Relaxed structures from a DFT study of Sb on B's site in Al7BN8 (Cm)

They can include metastable forms and reference structures, such as a clean host or a free molecule. Learned potentials proposed many of the starting structures, and made any amorphous part.

A periodic cell (Al105B14N120Sb, charge -1, atomic moments summing to 0.5 μB), relaxed in r2SCAN:
240
Lattice="9.7746 -9.1373 5.2844 -9.7746 -9.1373 -5.2844 4.8652 -9.1373 -10.5552" pbc="T T T"
N -1.484 -20.645 -13.59
N -1.727 -16.459 -13.278
Al -4.958 -16.666 -13.177
Al 0.045 -13.69 -13.13
Sb -2.422 -18.372 -12.55
N 0.897 -21.39 -12.254
N 0.524 -18.324 -12.287
N -4.258 -15.222 -12.276
N 0.835 -15.208 -12.273
Al -2.416 -15.099 -12.246
N 3.005 -21.346 -10.66
N 2.99 -15.225 -10.675
N -1.925 -12.185 -10.675
Al -4.922 -15.231 -10.555
Al -0.03 -12.191 -10.556
N 3.111 -24.374 -10.543
Al 0.123 -21.333 -10.536
Al 0.011 -18.288 -10.454
N 3.099 -18.286 -10.545
N -1.778 -15.23 -10.519
Al 0.109 -15.236 -10.525
N 3.113 -12.195 -10.54
Al 4.863 -9.152 -10.549
N -1.774 -18.259 -10.067
Al 2.45 -10.708 -9.663
N 5.473 -25.912 -9.637
Al 2.473 -22.886 -9.646
N 5.493 -22.837 -9.631
N 0.648 -19.821 -9.617
Al 2.505 -19.793 -9.64
N 5.478 -19.826 -9.632
Al 2.505 -16.778 -9.643
N -4.312 -16.718 -9.619
N 0.65 -16.749 -9.623
N 5.471 -16.74 -9.631
N -4.288 -13.736 -9.641
Al -2.408 -13.727 -9.627
N 0.595 -13.683 -9.632
Al 2.477 -13.683 -9.644
N 5.501 -13.727 -9.63
N 0.58 -10.693 -9.643
N 5.473 -10.664 -9.645
Al -2.421 -16.669 -9.512
Al 4.929 -22.844 -7.859
Al 0.05 -19.826 -7.856
Al 4.935 -19.794 -7.853
Al 9.822 -19.812 -7.852
Al 4.932 -16.786 -7.85
Al 9.814 -16.751 -7.853
Al 0.052 -16.736 -7.857
Al -4.831 -13.698 -7.858
Al 0.05 -13.725 -7.853
Al 4.947 -13.72 -7.858
Al 9.767 -13.704 -7.854
N -6.742 -10.781 -7.854
Al -4.827 -10.681 -7.865
Al 0.065 -10.656 -7.857
Al 4.831 -10.731 -7.896
N 3.014 -22.967 -7.807
N 7.901 -22.636 -7.784
N 7.905 -19.923 -7.796
N 3.027 -19.678 -7.798
N 3.023 -16.891 -7.797
N 7.902 -16.706 -7.798
N -1.86 -13.82 -7.79
N 3.026 -13.595 -7.803
N 2.957 -10.829 -7.814
N -1.852 -10.542 -7.8
N 2.944 -7.446 -7.823
N -1.869 -16.552 -7.7
N 7.865 -14.06 -7.743
N 0.642 -21.333 -6.987
Al 2.479 -21.324 -6.988
N 5.685 -21.32 -7.015
B 7.333 -21.305 -7.016
N 10.415 -21.32 -6.986
N 0.795 -18.282 -7.022
B 2.437 -18.277 -7.004
N 5.522 -18.293 -6.987
Al 7.359 -18.305 -6.971
N 10.575 -18.283 -7.009
N 5.662 -15.268 -7.009
B 7.323 -15.303 -7.015
N -4.085 -15.225 -6.998
B -2.436 -15.234 -6.954
N 0.648 -15.23 -6.984
Al 2.488 -15.24 -6.981
N 10.403 -15.235 -6.997
Al 7.393 -12.398 -7.006
B -7.321 -12.225 -7.041
N -4.243 -12.189 -6.995
Al -2.405 -12.184 -6.974
N 0.8 -12.198 -7.013
B 2.416 -12.192 -7.012
N 5.545 -12.182 -7.005
N -4.057 -9.141 -7.039
B -2.424 -9.141 -7.014
N 0.667 -9.144 -7.004
Al 2.515 -9.138 -6.978
N 5.235 -9.108 -7.014
N -6.821 -12.224 -5.577
N 2.96 -18.279 -5.411
N 12.733 -18.284 -5.386
N 7.842 -15.268 -5.365
N -1.92 -15.215 -5.357
N 2.968 -12.184 -5.406
N -1.866 -9.133 -5.426
N 2.951 -6.106 -5.411
N 3.121 -21.33 -5.268
Al 4.999 -21.326 -5.257
Al 0.108 -18.28 -5.262
Al 4.862 -18.287 -5.274
Al 9.867 -18.286 -5.257
Al -0.02 -15.231 -5.269
N 3.125 -15.237 -5.256
Al 5.001 -15.246 -5.255
Al 9.736 -15.241 -5.282
Al -4.928 -12.166 -5.26
N -1.74 -12.204 -5.26
Al 0.123 -12.203 -5.257
Al 4.871 -12.185 -5.284
N 8.007 -12.192 -5.261
N -6.608 -9.16 -5.284
Al -4.723 -9.147 -5.279
Al 0.017 -9.14 -5.288
Al 0.107 -6.091 -5.261
N 7.997 -18.293 -5.248
N 3.044 -9.141 -5.208
Al 4.903 -9.131 -5.187
Al -7.259 -10.73 -4.453
Al -7.276 -7.619 -4.459
N 0.596 -19.827 -4.369
Al 2.479 -19.835 -4.386
N 5.488 -19.783 -4.359
Al 7.366 -19.778 -4.355
Al -2.402 -16.785 -4.361
N 5.482 -16.793 -4.356
Al 7.364 -16.805 -4.353
N 0.599 -16.736 -4.359
Al 2.481 -16.727 -4.373
N 10.351 -16.739 -4.365
Al 12.217 -16.722 -4.386
N 10.366 -13.751 -4.35
N -4.297 -13.679 -4.353
N 0.62 -13.741 -4.358
Al 2.494 -13.741 -4.376
N 5.49 -13.686 -4.367
Al 7.374 -13.699 -4.358
N -4.159 -10.672 -4.435
Al -2.323 -10.685 -4.4
N 0.586 -10.651 -4.352
N 5.472 -10.691 -4.351
N -4.227 -7.595 -4.397
Al -2.361 -7.6 -4.389
N 0.599 -4.551 -4.367
Al 2.478 -4.55 -4.388
Al -2.414 -13.665 -4.347
Al 7.364 -10.74 -4.257
Al 2.46 -10.649 -4.348
N 0.579 -7.634 -4.346
Al 2.453 -7.637 -4.341
Al -4.684 -10.823 -2.673
Al 0.068 -16.774 -2.579
Al 4.95 -16.751 -2.583
Al 9.838 -16.773 -2.579
Al 0.081 -13.704 -2.585
Al 4.954 -13.722 -2.586
Al 9.822 -13.7 -2.575
Al 0.059 -10.679 -2.57
Al 4.942 -10.661 -2.566
Al -4.722 -7.568 -2.619
Al 0.047 -7.615 -2.567
Al 4.934 -7.619 -2.553
Al 0.063 -4.593 -2.593
N 3.027 -4.482 -2.571
N -1.851 -16.89 -2.517
N 7.922 -16.891 -2.519
N 3.033 -16.634 -2.535
N 3.038 -13.826 -2.54
N -1.822 -13.598 -2.517
N 7.912 -13.6 -2.513
N -1.849 -10.785 -2.523
N 3.029 -10.543 -2.514
N 3.021 -7.748 -2.505
N -1.876 -7.513 -2.517
N -1.849 -4.707 -2.521
N 7.903 -10.865 -2.431
N 0.793 -3.062 -1.769
N 0.66 -18.285 -1.713
Al 2.508 -18.293 -1.724
Al -2.398 -15.234 -1.714
N 0.822 -15.236 -1.746
B 2.46 -15.224 -1.735
N 5.542 -15.236 -1.728
Al 7.382 -15.244 -1.705
N 10.559 -15.229 -1.73
B 12.179 -15.236 -1.73
B -2.407 -12.245 -1.688
N 0.662 -12.192 -1.715
Al 2.501 -12.191 -1.706
N 5.69 -12.197 -1.723
B 7.337 -12.187 -1.684
Al -2.437 -9.164 -1.707
N 0.813 -9.145 -1.733
B 2.444 -9.139 -1.71
N 5.539 -9.143 -1.716
Al 7.385 -9.141 -1.705
B -2.423 -6.074 -1.701
N 0.648 -6.101 -1.717
Al 2.491 -6.092 -1.698
Al -2.384 -3.052 -1.711
N 2.983 -15.215 -0.186
N 7.848 -12.206 -0.081
N 2.976 -9.143 -0.122
Al 0.122 -15.231 0.006
Al 4.884 -15.242 -0.013
N 8.013 -15.229 0.023
Al 0.02 -12.198 0.007
N 3.128 -12.187 0.024
Al 5.004 -12.194 0.028
Al 9.748 -12.192 0.009
Al 0.118 -9.146 0.018
Al 4.878 -9.141 0.003
N 8.006 -9.143 0.033
Al 0.019 -6.088 0.009
N 3.122 -6.092 0.033
Al 4.998 -6.089 0.037
Al 0.13 -3.067 -0.002
Al 7.365 -13.756 0.928
Al 2.507 -13.684 0.911
N 5.479 -13.747 0.93
Al 2.495 -10.693 0.915
N 5.489 -10.642 0.924
Al 7.372 -10.635 0.922
Al 2.491 -7.59 0.919
N 5.492 -7.646 0.924
Al 2.533 -4.563 0.936
Al 9.841 -10.656 2.697
N 7.923 -10.538 2.763
B 7.338 -9.144 3.562

A periodic cell (Al105B14N120Sb, charge +1, atomic moments summing to 0.7 μB), relaxed in r2SCAN:
240
Lattice="9.7746 -9.1373 5.2844 -9.7746 -9.1373 -5.2844 4.8652 -9.1373 -10.5552" pbc="T T T"
N -1.7 -20.115 -13.294
N -1.699 -16.434 -13.294
Al -4.943 -16.671 -13.166
Al 0.052 -22.888 -13.132
Al 0.052 -13.662 -13.132
Sb -2.347 -18.275 -12.368
N 0.839 -21.372 -12.269
N 0.536 -18.275 -12.285
N -4.247 -15.224 -12.274
N 0.839 -15.178 -12.27
Al -2.41 -15.056 -12.259
N 2.977 -21.334 -10.668
N 2.977 -15.215 -10.668
N -1.926 -12.174 -10.673
Al -4.921 -15.226 -10.554
Al -0.03 -12.175 -10.552
N 3.117 -24.371 -10.526
Al 0.117 -21.332 -10.525
Al 4.87 -21.325 -10.547
Al 0.07 -18.275 -10.469
N 3.086 -18.275 -10.536
N -1.773 -15.231 -10.534
Al 0.117 -15.217 -10.525
Al 4.87 -15.224 -10.547
N 3.117 -12.179 -10.526
Al 4.862 -9.138 -10.541
N -1.832 -18.274 -10.352
Al 2.446 -10.693 -9.655
N 5.493 -25.908 -9.618
Al 2.474 -22.881 -9.637
N 5.49 -22.822 -9.626
N 0.624 -19.801 -9.612
Al 2.501 -19.784 -9.629
N 5.467 -19.82 -9.629
Al 2.501 -16.766 -9.629
N -4.298 -16.728 -9.629
N 0.625 -16.748 -9.613
N 5.468 -16.73 -9.629
N -4.284 -13.737 -9.643
Al -2.404 -13.721 -9.633
N 0.592 -13.67 -9.629
Al 2.475 -13.669 -9.636
N 5.489 -13.728 -9.626
N 0.579 -10.68 -9.635
N 5.493 -10.642 -9.618
Al -2.421 -16.657 -9.536
Al 4.931 -22.835 -7.854
Al -4.826 -13.7 -7.864
Al 4.931 -13.715 -7.853
Al -4.821 -10.673 -7.865
Al 4.832 -10.741 -7.881
Al 0.053 -10.649 -7.854
N 3.018 -22.967 -7.794
N 7.908 -22.61 -7.791
N 7.903 -19.898 -7.792
Al 0.069 -19.817 -7.833
Al 4.939 -19.781 -7.846
Al 9.821 -19.798 -7.846
N 3.026 -19.673 -7.789
N 3.026 -16.877 -7.789
Al 4.939 -16.769 -7.845
Al 9.822 -16.752 -7.847
Al 0.069 -16.733 -7.833
N 7.904 -16.652 -7.792
N 7.908 -13.94 -7.79
N -1.858 -13.834 -7.795
Al 0.054 -13.719 -7.849
N 3.018 -13.583 -7.794
N -6.738 -10.786 -7.807
N 2.963 -10.81 -7.807
N -1.861 -10.535 -7.8
N 2.962 -7.465 -7.807
N -1.853 -16.602 -7.741
N 0.648 -21.329 -6.978
Al 2.487 -21.319 -6.971
N 5.687 -21.31 -7.009
B 7.33 -21.282 -7.008
N 10.419 -21.302 -6.978
N 0.807 -18.275 -7.007
B 2.443 -18.275 -6.989
N 5.526 -18.275 -6.983
Al 7.362 -18.275 -6.968
N 10.581 -18.275 -7
B 7.33 -15.268 -7.008
N -4.077 -15.229 -7.009
B -2.439 -15.228 -6.968
N 0.648 -15.222 -6.978
Al 2.487 -15.231 -6.971
N 5.688 -15.24 -7.009
N 10.419 -15.249 -6.978
Al 7.365 -12.356 -6.973
B -7.315 -12.211 -7.021
N -4.231 -12.189 -7.013
Al -2.394 -12.186 -6.986
N 0.794 -12.188 -7.008
B 2.41 -12.187 -6.998
N 5.528 -12.189 -6.989
N -4.072 -9.137 -7.028
B -2.437 -9.137 -7.01
N 0.644 -9.137 -6.998
Al 2.48 -9.138 -6.977
N 5.337 -9.137 -6.994
N -6.782 -12.232 -5.472
N 2.968 -18.274 -5.398
N 12.737 -18.275 -5.377
N -1.918 -15.223 -5.379
N 7.849 -15.238 -5.389
N 2.955 -12.176 -5.398
N -1.893 -9.137 -5.419
N 2.955 -6.098 -5.398
N 3.128 -21.323 -5.25
Al 5.004 -21.317 -5.251
Al 4.867 -18.275 -5.27
Al 9.869 -18.275 -5.252
Al -0.017 -15.229 -5.264
Al 5.004 -15.232 -5.251
Al 9.744 -15.237 -5.268
Al -4.879 -12.197 -5.298
N -1.756 -12.197 -5.262
Al 0.111 -12.195 -5.254
Al 4.854 -12.185 -5.269
Al -4.735 -9.138 -5.268
Al -0.006 -9.137 -5.283
Al 0.11 -6.08 -5.254
Al 0.121 -18.275 -5.244
N 8.001 -18.275 -5.246
N 3.128 -15.226 -5.25
N 8.001 -12.18 -5.249
N -6.632 -9.138 -5.237
N 3.039 -9.137 -5.22
Al 4.877 -9.137 -5.17
Al -7.268 -10.717 -4.483
Al -7.269 -7.558 -4.483
N 0.608 -19.823 -4.351
Al 2.489 -19.829 -4.365
N 5.487 -19.772 -4.354
Al 7.365 -19.762 -4.357
Al -2.396 -16.784 -4.353
N 5.487 -16.777 -4.355
Al 7.365 -16.788 -4.356
N 0.608 -16.726 -4.35
Al 2.489 -16.72 -4.364
N 10.353 -16.732 -4.351
Al 12.221 -16.719 -4.371
N -4.285 -13.684 -4.353
Al -2.399 -13.672 -4.356
N 0.605 -13.733 -4.352
Al 2.482 -13.737 -4.37
N 5.49 -13.674 -4.358
N -4.223 -10.693 -4.408
Al -2.356 -10.689 -4.396
N -4.224 -7.583 -4.408
Al -2.357 -7.586 -4.396
N 0.604 -4.542 -4.353
Al 2.481 -4.537 -4.37
Al 7.37 -13.691 -4.349
N 10.366 -13.742 -4.344
Al 7.353 -10.754 -4.25
N 5.476 -10.683 -4.344
N 0.57 -10.643 -4.349
Al 2.441 -10.642 -4.345
N 0.57 -7.632 -4.349
Al 2.441 -7.632 -4.346
Al 0.075 -16.765 -2.573
Al 9.827 -16.763 -2.57
Al 4.953 -16.738 -2.58
Al 0.072 -13.696 -2.577
Al 4.949 -13.71 -2.58
Al 9.828 -13.694 -2.565
Al -4.681 -10.754 -2.634
Al 0.046 -10.671 -2.568
Al 4.933 -10.649 -2.555
Al 0.046 -7.604 -2.568
Al 4.933 -7.623 -2.555
Al -4.68 -7.522 -2.634
Al 0.072 -4.579 -2.577
N -1.842 -16.882 -2.512
N 7.914 -16.877 -2.515
N 3.037 -16.625 -2.522
N 3.031 -13.815 -2.537
N -1.841 -13.588 -2.513
N 7.916 -13.578 -2.51
N -1.88 -10.781 -2.519
N 7.921 -10.809 -2.457
N 3.02 -10.532 -2.517
N 3.021 -7.742 -2.517
N -1.88 -7.494 -2.519
N -1.841 -4.687 -2.513
N 3.031 -4.459 -2.537
N 0.665 -18.275 -1.698
Al 2.508 -18.274 -1.707
Al -2.381 -15.238 -1.7
N 0.821 -15.226 -1.735
B 2.46 -15.201 -1.737
N 5.543 -15.221 -1.728
Al 7.38 -15.226 -1.701
N 10.569 -15.225 -1.724
B 12.185 -15.224 -1.714
B -2.419 -12.224 -1.699
N 0.649 -12.181 -1.712
Al 2.49 -12.178 -1.703
N 5.698 -12.181 -1.725
B 7.335 -12.184 -1.683
Al -2.419 -9.138 -1.705
N 0.805 -9.137 -1.732
B 2.441 -9.137 -1.71
N 5.536 -9.136 -1.706
Al 7.378 -9.137 -1.671
B -2.419 -6.051 -1.699
N 0.649 -6.094 -1.712
Al 2.49 -6.096 -1.703
Al -2.382 -3.036 -1.7
N 0.821 -3.049 -1.735
N 2.993 -15.18 -0.187
N 7.856 -12.189 -0.094
N 2.971 -9.137 -0.119
Al 0.125 -15.22 0.019
Al 4.896 -15.216 -0.014
N 8.018 -15.216 0.023
N 3.131 -12.166 0.021
Al 5.008 -12.177 0.031
Al 9.757 -12.183 0.02
Al 0.113 -9.137 0.024
Al 4.873 -9.137 0.013
N 8.019 -9.137 0.046
N 3.131 -6.109 0.021
Al 5.008 -6.098 0.031
Al 0.125 -3.055 0.019
Al 2.505 -13.653 0.909
N 5.49 -13.728 0.932
Al 7.376 -13.74 0.929
Al 2.488 -10.682 0.918
N 5.496 -10.632 0.932
Al 7.378 -10.628 0.932
Al 2.488 -7.592 0.919
N 5.497 -7.643 0.932
Al 2.504 -4.622 0.909
Al 9.85 -10.648 2.711
N 7.932 -10.53 2.773
B 7.346 -9.138 3.569

A periodic cell (Al42B5N48Sb), relaxed in r2SCAN:
96
Lattice="9.7657 0 0.0055 4.8829 -9.1373 0.0027 -0.0177 0 -10.5579" pbc="T T T"
Al 4.885 -9.133 -10.541
N 7.989 -9.13 -10.497
Al 9.88 -9.132 -10.544
Al 4.996 -6.069 -10.54
N 12.896 -6.086 -10.54
Al 9.879 -3.053 -10.535
N 8.013 -3.041 -10.541
N 10.411 -7.585 -9.705
Al 12.256 -7.587 -9.688
Al 7.37 -7.533 -9.732
Al 2.486 -1.59 -9.733
N 5.524 -1.542 -9.704
Al 7.369 -1.54 -9.691
N 5.481 -7.62 -9.617
Al 2.478 -4.613 -9.638
N 10.357 -4.593 -9.619
N 5.475 -4.531 -9.62
Al 7.362 -4.516 -9.634
N 10.363 -1.504 -9.611
N 8.13 -7.133 -8.096
N 3.234 -1.972 -8.083
Al 4.812 -7.552 -7.869
Al 9.932 -7.506 -7.925
Al 5.045 -1.617 -7.924
Al 9.692 -1.573 -7.864
N 12.692 -7.494 -7.811
N 3.012 -4.821 -7.786
Al 4.912 -4.573 -7.849
Al 9.796 -4.555 -7.847
N 7.895 -4.302 -7.778
N 7.802 -1.631 -7.815
Sb 7.408 -9.132 -7.129
N 5.266 -9.131 -6.982
N 10.291 -9.131 -7.015
Al 12.209 -9.131 -6.971
N 5.524 -6.096 -6.995
B 12.196 -6.098 -6.999
N 10.602 -6.048 -6.978
Al 7.362 -5.914 -6.999
Al 2.478 -3.212 -6.998
N 5.715 -3.078 -6.983
B 7.312 -3.029 -7
N 10.404 -3.03 -6.992
N 12.748 -6.102 -5.379
N 7.864 -3.023 -5.382
Al 4.87 -6.093 -5.272
N 7.981 -6.084 -5.26
Al 9.865 -6.079 -5.253
N 3.098 -3.044 -5.261
Al 4.982 -3.047 -5.255
Al 9.752 -3.03 -5.267
Al 9.813 -9.133 -5.198
N 12.763 -9.132 -5.21
Al 14.623 -9.13 -5.181
N 7.931 -9.134 -5.062
Al 2.48 -4.553 -4.371
N 5.484 -4.592 -4.362
Al 7.363 -4.573 -4.368
N 10.366 -4.533 -4.36
N 5.467 -7.594 -4.341
N 10.367 -7.599 -4.333
Al 12.228 -7.614 -4.33
Al 7.35 -7.534 -4.276
Al 2.467 -1.595 -4.277
N 5.484 -1.527 -4.334
Al 7.346 -1.512 -4.333
N 10.35 -1.528 -4.337
Al 4.939 -7.617 -2.556
Al 9.827 -7.583 -2.56
Al 4.943 -4.557 -2.587
Al 9.826 -4.568 -2.585
Al 4.943 -1.542 -2.562
Al 9.823 -1.508 -2.551
N 12.793 -7.738 -2.502
N 7.911 -7.451 -2.474
N 7.912 -4.673 -2.545
N 3.03 -4.454 -2.549
N 3.027 -1.677 -2.474
N 7.912 -1.389 -2.504
N 5.548 -9.13 -1.704
Al 7.386 -9.132 -1.69
N 10.577 -9.131 -1.746
B 12.224 -9.133 -1.719
N 5.693 -6.079 -1.739
B 7.342 -6.054 -1.721
N 10.423 -6.069 -1.716
Al 12.261 -6.08 -1.7
B 2.458 -3.075 -1.722
N 5.539 -3.056 -1.717
Al 7.377 -3.047 -1.702
N 10.575 -3.046 -1.735
N 7.853 -6.023 -0.2
N 2.969 -3.102 -0.199
N 12.778 -9.133 -0.132
Al 9.754 -6.077 -0.002
Al 4.87 -3.05 -0.005

A periodic cell (Al105B14N120Sb, charge -2), relaxed in r2SCAN:
240
Lattice="9.7746 -9.1373 5.2844 -9.7746 -9.1373 -5.2844 4.8652 -9.1373 -10.5552" pbc="T T T"
N -1.483 -15.95 -13.531
N -1.702 -20.172 -13.32
Al -4.948 -16.692 -13.193
Al 0.036 -22.86 -13.123
Al -0.014 -13.73 -13.133
Sb -2.469 -18.244 -12.57
N 0.842 -21.353 -12.268
N -4.234 -15.241 -12.29
Al -2.385 -15.034 -12.272
N 0.507 -18.245 -12.245
N 0.902 -15.168 -12.246
N 2.999 -21.335 -10.674
N 3.019 -15.207 -10.661
N -1.934 -12.15 -10.655
Al -4.899 -15.236 -10.567
Al -0.039 -12.179 -10.57
N 3.108 -12.183 -10.551
N 3.109 -24.36 -10.548
Al 0.115 -21.323 -10.526
N 3.112 -18.27 -10.537
N -1.765 -15.226 -10.529
Al 0.128 -15.219 -10.531
Al -0.013 -18.264 -10.386
N 5.452 -25.893 -9.658
N 0.573 -10.68 -9.653
Al 2.439 -10.699 -9.676
Al 2.477 -22.875 -9.647
N 5.493 -22.83 -9.628
N 0.675 -19.83 -9.629
Al 2.514 -19.781 -9.642
N 5.479 -19.815 -9.633
Al 2.518 -16.759 -9.639
N -4.287 -16.732 -9.644
N 0.68 -16.708 -9.621
N 5.487 -16.732 -9.632
N -4.285 -13.729 -9.647
Al -2.399 -13.714 -9.631
N 0.594 -13.66 -9.635
Al 2.474 -13.67 -9.649
N 5.491 -13.719 -9.63
N 5.461 -10.652 -9.649
N -1.596 -18.273 -9.478
Al -2.401 -16.658 -9.489
Al 4.943 -22.84 -7.855
Al 0.005 -19.805 -7.885
Al 4.935 -19.772 -7.852
Al 9.818 -19.81 -7.862
Al 4.941 -16.765 -7.852
Al 0.005 -16.74 -7.882
Al 9.827 -16.746 -7.862
Al -4.827 -13.683 -7.864
Al 0.042 -13.717 -7.858
Al 4.928 -13.717 -7.858
Al 4.795 -10.76 -7.907
Al -4.831 -10.66 -7.866
Al 0.071 -10.643 -7.862
N 3.023 -22.956 -7.806
N 7.904 -19.858 -7.799
N 3.032 -19.662 -7.797
N 3.037 -16.879 -7.795
N 7.91 -16.641 -7.798
N 7.895 -13.935 -7.772
N -1.864 -13.77 -7.791
N 3.013 -13.593 -7.809
N -6.746 -10.783 -7.832
N 2.926 -10.848 -7.828
N -1.847 -10.515 -7.8
N 2.949 -7.436 -7.818
N 7.86 -22.511 -7.741
N -1.899 -16.437 -7.662
N 0.639 -21.316 -6.996
Al 2.476 -21.309 -6.99
N 5.665 -21.291 -7.008
B 7.32 -21.255 -7.01
N 10.4 -21.328 -7.004
N 0.794 -18.273 -7.034
B 2.431 -18.274 -7.012
N 5.526 -18.267 -6.986
Al 7.362 -18.256 -6.972
N 10.572 -18.277 -7.016
B 7.334 -15.252 -7.013
N -4.106 -15.199 -6.997
N 0.634 -15.229 -6.994
Al 2.47 -15.238 -6.992
N 5.685 -15.241 -7.013
N 10.414 -15.237 -6.992
Al 7.358 -12.322 -6.96
B -7.319 -12.193 -7.021
N -4.24 -12.169 -7.003
Al -2.398 -12.15 -6.979
N 0.784 -12.19 -7.012
B 2.399 -12.185 -7.018
N 5.513 -12.197 -6.997
N 5.141 -9.177 -7.036
N -4.054 -9.138 -7.038
B -2.418 -9.137 -7.014
N 0.682 -9.137 -7.003
Al 2.544 -9.141 -6.977
B -2.444 -15.193 -6.944
N -6.805 -12.198 -5.481
N 2.96 -18.274 -5.41
N 12.728 -18.274 -5.394
N 7.85 -15.236 -5.387
N 2.958 -12.175 -5.408
N -1.86 -9.145 -5.419
N 2.971 -6.098 -5.406
N 3.121 -21.317 -5.264
Al 4.997 -21.31 -5.255
Al 0.1 -18.275 -5.283
Al 4.86 -18.269 -5.274
Al 9.868 -18.271 -5.261
Al 14.633 -18.27 -5.272
N -1.931 -15.186 -5.338
Al -0.032 -15.223 -5.281
N 3.121 -15.226 -5.271
Al 4.998 -15.23 -5.256
Al 9.745 -15.229 -5.275
Al -4.905 -12.164 -5.287
N -1.763 -12.18 -5.252
Al 0.106 -12.189 -5.258
Al 4.86 -12.184 -5.272
N -6.6 -9.129 -5.309
Al -4.727 -9.136 -5.278
Al 0.025 -9.14 -5.288
Al 0.116 -6.079 -5.259
N 7.997 -18.263 -5.248
N 8 -12.178 -5.232
N 3.041 -9.139 -5.195
Al 4.907 -9.149 -5.204
N 0.593 -19.818 -4.37
Al 2.474 -19.827 -4.38
N 5.483 -19.763 -4.357
Al 7.366 -19.75 -4.35
Al -2.398 -16.787 -4.392
N 5.487 -16.774 -4.357
Al 7.367 -16.779 -4.35
N 0.59 -16.73 -4.375
Al 2.472 -16.719 -4.389
N 10.355 -16.727 -4.363
Al 12.227 -16.71 -4.383
N 0.603 -13.729 -4.367
Al 2.481 -13.732 -4.385
N 5.487 -13.683 -4.353
N 10.369 -13.741 -4.35
N -4.221 -10.679 -4.389
Al -2.359 -10.674 -4.379
Al -7.282 -10.643 -4.449
Al -7.269 -7.614 -4.378
N -4.166 -7.617 -4.415
Al -2.329 -7.601 -4.388
N 0.62 -4.541 -4.365
Al 2.493 -4.538 -4.382
N -4.307 -13.661 -4.346
Al 7.37 -13.69 -4.337
Al -2.417 -13.648 -4.342
N 5.481 -10.692 -4.348
N 0.581 -10.647 -4.343
Al 2.456 -10.645 -4.337
N 0.587 -7.628 -4.349
Al 2.462 -7.629 -4.343
Al 7.368 -10.746 -4.195
Al 0.062 -16.766 -2.594
Al 9.846 -16.765 -2.572
Al 4.942 -16.741 -2.578
N 3.027 -16.633 -2.569
N 3.024 -13.812 -2.561
Al 0.068 -13.687 -2.593
Al 4.938 -13.732 -2.567
Al 9.819 -13.693 -2.57
Al -4.728 -10.718 -2.609
Al 0.048 -10.665 -2.564
Al 4.951 -10.667 -2.558
Al 0.06 -7.607 -2.568
Al 4.956 -7.614 -2.569
Al -4.685 -7.477 -2.642
Al 0.083 -4.581 -2.592
N -1.857 -16.885 -2.535
N 7.927 -16.887 -2.512
N -1.846 -13.57 -2.514
N 7.911 -13.642 -2.503
N -1.873 -10.765 -2.508
N 3.033 -10.54 -2.505
N 3.038 -7.735 -2.511
N -1.85 -7.505 -2.511
N -1.821 -4.691 -2.512
N 3.034 -4.451 -2.545
N 7.878 -10.973 -2.374
N 0.791 -15.223 -1.771
Al 7.432 -9.137 -1.827
N 0.814 -3.046 -1.755
N 0.657 -18.274 -1.721
Al 2.504 -18.262 -1.731
Al 7.364 -15.255 -1.682
Al -2.385 -15.231 -1.718
B 2.445 -15.211 -1.744
N 5.523 -15.241 -1.698
N 10.572 -15.22 -1.728
B 12.188 -15.226 -1.733
B -2.421 -12.211 -1.693
N 0.656 -12.179 -1.718
Al 2.499 -12.193 -1.696
N 5.669 -12.214 -1.706
B 7.331 -12.217 -1.653
Al -2.449 -9.124 -1.688
N 0.823 -9.137 -1.734
B 2.455 -9.142 -1.712
N 5.564 -9.137 -1.743
N 0.668 -6.092 -1.72
Al 2.508 -6.087 -1.704
B -2.4 -6.039 -1.68
Al -2.399 -3.048 -1.724
N 2.94 -15.218 -0.258
N 7.849 -12.227 -0.05
N 2.99 -9.14 -0.13
Al 4.832 -15.268 0.035
Al 0.131 -15.218 -0.005
N 8.028 -15.222 0.033
Al 0.025 -12.193 0.008
N 3.117 -12.197 0.038
Al 4.993 -12.204 0.041
Al 9.747 -12.188 0.005
Al 0.124 -9.136 0.017
Al 4.901 -9.14 -0.021
N 8.001 -9.138 -0.024
Al 0.031 -6.084 0.004
N 3.123 -6.089 0.031
Al 4.999 -6.079 0.035
Al 0.121 -3.054 -0.004
N 5.467 -13.753 0.939
Al 7.352 -13.764 0.949
Al 2.523 -13.723 0.937
Al 2.499 -10.691 0.916
N 5.491 -10.637 0.914
Al 7.375 -10.627 0.892
Al 2.504 -7.591 0.913
N 5.491 -7.639 0.914
Al 2.505 -4.586 0.917
Al 9.837 -10.645 2.694
N 7.917 -10.528 2.752
B 7.335 -9.139 3.55
